Relaxed structures: Fm-3m HfN(100) on Fm-3m Xe(100)

9 cells of HfN(100) on 5 of Xe(100), with [01-1] along [01-3]; the film is strained by +1.1% and +1.1% in the plane and −0.1% along its normal. The learned potential PET-MAD placed the film on the substrate, for up to three pairs of terminations. DFT then relaxed up to 6 Å on each side of the interface, with the rest of the substrate held and the rest of the film rigid, and the same atoms of each slab alone.

The interface (54 Hf, 54 N and 30 Xe atoms), relaxed in r2SCAN+rVV10:
138
Lattice="4.3282 8.6563 0 -8.6563 4.3282 0 0 0 44.8" pbc="T T F"
Xe -2.187 2.17 7.256
Xe -6.515 6.498 7.256
Xe -2.187 6.498 7.256
Xe 2.141 6.498 7.256
Xe -2.187 10.826 7.256
Xe -4.339 4.323 10.415
Xe -0.011 4.323 10.415
Xe -4.339 8.651 10.415
Xe -0.011 8.651 10.415
Xe 4.317 8.651 10.415
Xe -2.164 2.164 13.534
Xe -6.492 6.492 13.534
Xe -2.164 6.492 13.534
Xe 2.164 6.492 13.534
Xe -2.164 10.82 13.534
Xe 0 0 16.595
Xe -4.328 4.328 16.595
Xe 0 4.328 16.595
Xe -4.328 8.656 16.595
Xe 0 8.656 16.595
Xe -2.147 2.196 19.693
Xe -6.5 6.487 19.678
Xe -2.161 6.51 19.653
Xe 2.197 6.521 19.656
Xe -2.11 10.805 19.709
Xe -8.577 4.304 22.729
Xe -0.034 4.483 22.652
Xe -4.302 8.581 22.652
Xe 0.231 8.732 22.814
Xe -4.379 4.347 22.855
N -5.498 6.603 26.148
N 1.713 6.597 26.143
N -1.171 0.83 26.159
N -4.057 2.269 26.158
N -6.944 3.713 26.156
N 0.271 3.711 26.17
N -2.609 5.155 26.155
N -1.177 8.043 26.162
N -4.056 9.486 26.169
Hf -1.892 2.991 26.322
Hf -4.777 4.437 26.315
Hf -7.662 5.877 26.322
Hf -0.449 5.876 26.322
Hf -3.337 7.32 26.321
Hf -6.22 8.764 26.323
Hf 0.99 8.76 26.318
Hf -1.894 10.207 26.322
Hf -4.781 11.651 26.321
N -1.89 2.991 28.4
N -4.778 4.432 28.405
N -7.668 5.881 28.401
N -0.454 5.875 28.402
N -3.332 7.325 28.401
N -6.221 8.762 28.401
N 0.991 8.768 28.404
N -1.896 10.205 28.399
N -4.774 11.647 28.402
Hf -1.177 0.823 28.505
Hf -4.058 2.273 28.504
Hf -6.936 3.718 28.505
Hf 0.274 3.715 28.508
Hf -2.621 5.157 28.505
Hf -5.497 6.592 28.505
Hf 1.713 6.604 28.505
Hf -1.166 8.04 28.506
Hf -4.06 9.486 28.508
Hf -1.894 2.993 30.645
Hf -4.778 4.436 30.641
Hf -7.662 5.877 30.645
Hf -0.449 5.879 30.644
Hf -3.336 7.319 30.644
Hf -6.221 8.764 30.645
Hf 0.993 8.762 30.642
Hf -1.892 10.207 30.645
Hf -4.78 11.649 30.644
N -1.17 0.829 30.743
N -4.057 2.271 30.743
N -6.943 3.714 30.743
N 0.271 3.714 30.745
N -2.614 5.156 30.743
N -5.499 6.6 30.744
N 1.714 6.599 30.744
N -1.171 8.043 30.743
N -4.057 9.484 30.744
Hf -1.171 0.829 32.921
Hf -4.057 2.272 32.921
N -1.892 2.993 32.921
Hf -6.942 3.714 32.921
Hf 0.272 3.714 32.921
N -4.778 4.436 32.921
Hf -2.614 5.157 32.921
N -7.663 5.878 32.921
N -0.45 5.878 32.921
Hf -5.499 6.6 32.921
Hf 1.714 6.6 32.921
N -3.335 7.321 32.921
Hf -1.171 8.043 32.921
N -6.221 8.764 32.921
N 0.993 8.764 32.921
Hf -4.057 9.485 32.921
N -1.892 10.207 32.921
N -4.778 11.649 32.921
N -1.169 0.828 35.19
N -4.054 2.271 35.19
Hf -1.892 2.993 35.166
N -6.94 3.713 35.19
N 0.274 3.713 35.19
Hf -4.777 4.436 35.166
N -2.612 5.156 35.19
Hf -7.662 5.878 35.166
Hf -0.449 5.878 35.166
N -5.497 6.599 35.19
N 1.716 6.599 35.19
Hf -3.334 7.321 35.166
N -1.169 8.041 35.19
Hf -6.22 8.764 35.166
Hf 0.994 8.764 35.166
N -4.054 9.484 35.19
Hf -1.891 10.207 35.166
Hf -4.777 11.649 35.166
Hf -1.169 0.829 37.318
Hf -4.054 2.272 37.318
Hf -6.94 3.714 37.318
Hf 0.274 3.714 37.318
Hf -2.611 5.157 37.318
Hf -5.497 6.6 37.318
Hf 1.717 6.6 37.318
Hf -1.169 8.042 37.318
Hf -4.054 9.485 37.318
N -1.89 2.992 37.508
N -4.775 4.435 37.508
N -7.66 5.878 37.508
N -0.447 5.878 37.508
N -3.332 7.32 37.508
N -6.218 8.763 37.508
N 0.996 8.763 37.508
N -1.89 10.206 37.508
N -4.775 11.648 37.508

The strained slab of Fm-3m HfN(100) alone (54 Hf and 54 N atoms), relaxed in r2SCAN+rVV10:
108
Lattice="4.3282 8.6563 0 -8.6563 4.3282 0 0 0 25.6" pbc="T T F"
N -1.165 0.833 7.147
N -4.051 2.275 7.147
N -6.936 3.718 7.147
N 0.278 3.718 7.147
N -2.608 5.161 7.147
N -5.493 6.604 7.147
N 1.72 6.604 7.147
N -1.165 8.046 7.147
N -4.051 9.489 7.147
Hf -1.886 2.997 7.321
Hf -4.772 4.44 7.321
Hf -7.657 5.882 7.321
Hf -0.444 5.882 7.321
Hf -3.329 7.325 7.321
Hf -6.215 8.768 7.321
Hf 0.999 8.768 7.321
Hf -1.886 10.21 7.321
Hf -4.772 11.653 7.321
N -1.886 2.997 9.4
N -4.772 4.44 9.4
N -7.657 5.882 9.4
N -0.444 5.882 9.4
N -3.329 7.325 9.4
N -6.215 8.768 9.4
N 0.999 8.768 9.4
N -1.886 10.211 9.4
N -4.772 11.653 9.4
Hf -1.165 0.833 9.504
Hf -4.05 2.276 9.504
Hf -6.936 3.718 9.504
Hf 0.278 3.718 9.504
Hf -2.608 5.161 9.504
Hf -5.493 6.604 9.504
Hf 1.72 6.604 9.504
Hf -1.165 8.047 9.504
Hf -4.05 9.489 9.504
Hf -1.886 2.997 11.639
Hf -4.771 4.44 11.639
Hf -7.657 5.883 11.639
Hf -0.443 5.883 11.639
Hf -3.329 7.325 11.639
Hf -6.214 8.768 11.639
Hf 0.999 8.768 11.639
Hf -1.886 10.211 11.639
Hf -4.772 11.654 11.639
N -1.165 0.833 11.741
N -4.05 2.276 11.741
N -6.936 3.719 11.741
N 0.278 3.719 11.741
N -2.607 5.161 11.741
N -5.493 6.604 11.741
N 1.721 6.604 11.741
N -1.165 8.047 11.741
N -4.05 9.49 11.741
Hf -1.165 0.833 13.919
Hf -4.05 2.276 13.919
N -1.886 2.998 13.919
Hf -6.936 3.719 13.919
Hf 0.278 3.719 13.919
N -4.772 4.44 13.919
Hf -2.607 5.162 13.919
N -7.657 5.883 13.919
N -0.443 5.883 13.919
Hf -5.493 6.604 13.919
Hf 1.721 6.604 13.919
N -3.329 7.326 13.919
Hf -1.165 8.047 13.919
N -6.214 8.768 13.919
N 0.999 8.768 13.919
Hf -4.05 9.49 13.919
N -1.886 10.211 13.919
N -4.772 11.654 13.919
N -1.163 0.832 16.187
N -4.048 2.275 16.187
Hf -1.885 2.998 16.163
N -6.934 3.718 16.187
N 0.28 3.718 16.187
Hf -4.771 4.44 16.163
N -2.606 5.161 16.187
Hf -7.656 5.883 16.163
Hf -0.443 5.883 16.163
N -5.491 6.603 16.187
N 1.723 6.603 16.187
Hf -3.328 7.326 16.163
N -1.163 8.046 16.187
Hf -6.213 8.768 16.163
Hf 1 8.768 16.163
N -4.048 9.489 16.187
Hf -1.885 10.211 16.163
Hf -4.771 11.654 16.163
Hf -1.163 0.833 18.315
Hf -4.048 2.276 18.315
Hf -6.933 3.719 18.315
Hf 0.28 3.719 18.315
Hf -2.605 5.161 18.315
Hf -5.491 6.604 18.315
Hf 1.723 6.604 18.315
Hf -1.163 8.047 18.315
Hf -4.048 9.49 18.315
N -1.883 2.997 18.505
N -4.769 4.439 18.505
N -7.654 5.882 18.505
N -0.441 5.882 18.505
N -3.326 7.325 18.505
N -6.212 8.767 18.505
N 1.002 8.767 18.505
N -1.883 10.21 18.505
N -4.769 11.653 18.505
